Relaxed structures: Fm-3m Ag(100) on Fm-3m CaTe(100)

5 cells of Ag(100) on 2 of CaTe(100), with [031] along [001]; the film is strained by −1.5% and −1.5% in the plane and +2.0% along its normal. The learned potential PET-MAD placed the film on the substrate, for up to three pairs of terminations. DFT then relaxed up to 6 Å on each side of the interface, with the rest of the substrate held and the rest of the film rigid, and the same atoms of each slab alone.

The interface (Ag30Ca12Te12), relaxed in r2SCAN+rVV10:
54
Lattice="4.497 4.497 0 -4.497 4.497 0 0 0 43.2" pbc="T T F"
Te -4.494 4.496 7.076
Te 0.003 4.496 7.076
Ca -2.244 2.248 7.24
Ca -2.244 6.745 7.24
Te -2.246 2.25 10.333
Ca -4.49 4.5 10.281
Ca 0.007 4.5 10.281
Te -2.246 6.747 10.333
Te 0 0 13.486
Ca -2.248 2.248 13.486
Ca 2.248 2.248 13.486
Te 0 4.497 13.486
Ca 0 0 16.666
Te -2.248 2.248 16.666
Te 2.248 2.248 16.666
Ca 0 4.497 16.666
Te -0.003 0.004 19.833
Ca -2.252 2.252 19.831
Ca 2.245 2.251 19.832
Te -0.003 4.5 19.823
Ca -0.002 0.012 22.989
Te 2.247 2.26 23.01
Ca -0.007 4.501 22.976
Te 2.241 6.752 23.007
Ag -0.873 1.864 25.713
Ag 2.688 3.665 25.721
Ag -2.674 5.423 25.714
Ag 0.885 7.226 25.721
Ag 0.007 4.545 25.964
Ag 0.006 0.05 27.745
Ag 0.912 2.716 27.851
Ag -1.823 3.64 27.851
Ag 1.837 5.452 27.855
Ag -0.9 6.375 27.853
Ag -0.886 1.845 29.923
Ag 2.708 3.654 29.923
Ag 0.006 4.546 29.929
Ag -2.696 5.439 29.922
Ag 0.899 7.249 29.923
Ag 0.006 0.05 32.01
Ag 0.906 2.748 32.01
Ag -1.792 3.647 32.01
Ag 1.805 5.446 32.01
Ag -0.893 6.346 32.01
Ag -0.896 1.847 34.101
Ag 2.702 3.646 34.101
Ag 0.004 4.545 34.101
Ag -2.694 5.444 34.101
Ag 0.903 7.243 34.101
Ag 0.003 0.049 36.153
Ag 0.903 2.747 36.153
Ag -1.795 3.647 36.153
Ag 1.802 5.446 36.153
Ag -0.896 6.345 36.153

The strained slab of Fm-3m Ag(100) alone (Ag30), relaxed in r2SCAN+rVV10:
30
Lattice="4.497 4.497 0 -4.497 4.497 0 0 0 24" pbc="T T F"
Ag -0.894 1.854 6.816
Ag 2.704 3.653 6.816
Ag 0.006 4.552 6.816
Ag -2.693 5.451 6.816
Ag 0.905 7.25 6.816
Ag 0.006 0.054 8.869
Ag 0.905 2.752 8.869
Ag -1.793 3.652 8.869
Ag 1.805 5.451 8.869
Ag -0.893 6.35 8.869
Ag -0.893 1.853 10.959
Ag 2.705 3.652 10.959
Ag 0.007 4.551 10.959
Ag -2.691 5.45 10.959
Ag 0.906 7.249 10.959
Ag 0.008 0.055 13.041
Ag 0.907 2.753 13.041
Ag -1.791 3.652 13.041
Ag 1.807 5.451 13.041
Ag -0.891 6.351 13.041
Ag -0.894 1.852 15.132
Ag 2.703 3.65 15.132
Ag 0.005 4.55 15.132
Ag -2.693 5.449 15.132
Ag 0.905 7.248 15.132
Ag 0.005 0.054 17.184
Ag 0.904 2.752 17.184
Ag -1.794 3.652 17.184
Ag 1.804 5.45 17.184
Ag -0.894 6.35 17.184
